Relaxed crystal structures

Y3CuO (Cmcm), no spin, relaxed in r2SCAN:
{"group": "Cmcm", "cell": {"a": 3.595, "b": 12.059, "c": 9.399}, "sites": [["Y", "4c", 0, 0.0662, 0.25], ["Y", "8f", 0, 0.3713, 0.0635], ["Cu", "4c", 0, 0.7513, 0.25], ["O", "4a", 0, 0, 0]]}
